Relaxed crystal structures

Sr3(BO3)As (P63/mmc), relaxed in r2SCAN:
{"group": "P6_3/mmc", "cell": {"a": 5.282, "c": 12.999}, "sites": [["Sr", "2b", 0, 0, 0.25], ["Sr", "4f", "1/3", "2/3", 0.6037], ["B", "2c", "1/3", "2/3", 0.25], ["As", "2a", 0, 0, 0], ["O", "6h", 0.4841, 0.9682, 0.25]]}

LuAsO4 (I41/amd), relaxed in r2SCAN:
{"group": "I4_1/amd", "origin": 2, "cell": {"a": 6.958, "c": 6.234}, "sites": [["Lu", "4a", 0, 0.75, 0.125], ["As", "4b", 0, 0.25, 0.375], ["O", "16h", 0, 0.433, 0.1976]]}

YAsO4 (I41/amd), relaxed in r2SCAN:
{"group": "I4_1/amd", "origin": 2, "cell": {"a": 7.067, "c": 6.297}, "sites": [["Y", "4a", 0, 0.75, 0.125], ["As", "4b", 0, 0.25, 0.375], ["O", "16h", 0, 0.4314, 0.2008]]}

Sr3(AsO4)2 (R-3m), relaxed in r2SCAN:
{"group": "R-3m", "cell": {"a": 5.589, "c": 20.062}, "sites": [["Sr", "3a", 0, 0, 0], ["Sr", "6c", 0, 0, 0.2033], ["As", "6c", 0, 0, 0.4062], ["O", "6c", 0, 0, 0.3226], ["O", "18h", 0.1649, 0.3298, 0.5656]]}

BaSr2(AsO4)2 (R-3m), relaxed in r2SCAN:
{"group": "R-3m", "cell": {"a": 5.638, "c": 20.446}, "sites": [["Ba", "3a", 0, 0, 0], ["Sr", "6c", 0, 0, 0.2048], ["As", "6c", 0, 0, 0.4092], ["O", "6c", 0, 0, 0.3265], ["O", "18h", 0.1629, 0.3258, 0.5625]]}

Sr5(AsO4)3F (P63/m), relaxed in r2SCAN:
{"group": "P6_3/m", "cell": {"a": 10, "c": 7.423}, "sites": [["Sr", "4f", "2/3", "1/3", 0.0008], ["Sr", "6h", 0.9896, 0.2396, 0.25], ["As", "6h", 0.3684, 0.3997, 0.25], ["O", "6h", 0.4849, 0.3225, 0.25], ["O", "6h", 0.4701, 0.5952, 0.25], ["O", "12i", 0.2519, 0.3433, 0.0675], ["F", "2a", 0, 0, 0.25]]}

Ba5(AsO4)3F (P63/m), relaxed in r2SCAN:
{"group": "P6_3/m", "cell": {"a": 10.447, "c": 7.874}, "sites": [["Ba", "4f", "2/3", "1/3", 0.0008], ["Ba", "6h", 0.9832, 0.2386, 0.25], ["As", "6h", 0.3684, 0.4021, 0.25], ["O", "6h", 0.4829, 0.3312, 0.25], ["O", "6h", 0.4662, 0.5895, 0.25], ["O", "12i", 0.2578, 0.3463, 0.0764], ["F", "2a", 0, 0, 0.25]]}

Sr5(AsO4)3Cl (P63/m), relaxed in r2SCAN:
{"group": "P6_3/m", "cell": {"a": 10.229, "c": 7.269}, "sites": [["Sr", "4f", "2/3", "1/3", 0.0024], ["Sr", "6h", 0.9999, 0.2518, 0.25], ["As", "6h", 0.3744, 0.4078, 0.25], ["O", "6h", 0.4894, 0.334, 0.25], ["O", "6h", 0.4715, 0.5994, 0.25], ["O", "12i", 0.2604, 0.3552, 0.0638], ["Cl", "2b", 0, 0, 0]]}

Sr2(AsO4)Cl (Pbcm), relaxed in r2SCAN:
{"group": "Pbcm", "cell": {"a": 6.57, "b": 7.484, "c": 11.495}, "sites": [["Sr", "4c", 0.6273, 0.25, 0], ["Sr", "4d", 0.1357, 0.4702, 0.25], ["As", "4c", 0.1297, 0.25, 0], ["Cl", "4d", 0.4951, 0.1967, 0.25], ["O", "8e", 0.9762, 0.2291, 0.118], ["O", "8e", 0.2835, 0.4257, 0.0279]]}

Ba2(AsO4)Cl (Pbcm), relaxed in r2SCAN:
{"group": "Pbcm", "cell": {"a": 6.903, "b": 7.883, "c": 12.09}, "sites": [["Ba", "4c", 0.6301, 0.25, 0], ["Ba", "4d", 0.1311, 0.4662, 0.25], ["As", "4c", 0.1324, 0.25, 0], ["Cl", "4d", 0.4985, 0.1975, 0.25], ["O", "8e", 0.9868, 0.2232, 0.1121], ["O", "8e", 0.2772, 0.4183, 0.0274]]}

Sr2(AsO4)Cl (P21/c), relaxed in r2SCAN:
{"group": "P2_1/c", "cell": {"a": 10.004, "b": 8.929, "c": 7.22, "beta": 105.23}, "sites": [["Sr", "4e", 0.0676, 0.1829, 0.387], ["Sr", "4e", 0.5349, 0.6061, 0.2908], ["As", "4e", 0.1869, 0.5387, 0.4396], ["O", "4e", 0.1979, 0.4077, 0.6144], ["O", "4e", 0.1038, 0.4542, 0.2286], ["O", "4e", 0.3575, 0.5798, 0.461], ["O", "4e", 0.0989, 0.6957, 0.4552], ["Cl", "4e", 0.3716, 0.3869, 0.0515]]}

Sr2(AsO4)Cl (Cmce), relaxed in r2SCAN:
{"group": "Cmce", "cell": {"a": 11.569, "b": 13.235, "c": 7.455}, "sites": [["Sr", "8e", 0.25, 0.0655, 0.25], ["Sr", "8f", 0, 0.8183, 0.4741], ["As", "8e", 0.25, 0.3166, 0.25], ["Cl", "8f", 0, -0.0139, 0.7497], ["O", "16g", 0.3677, 0.241, 0.2297], ["O", "16g", 0.2758, 0.393, 0.4269]]}
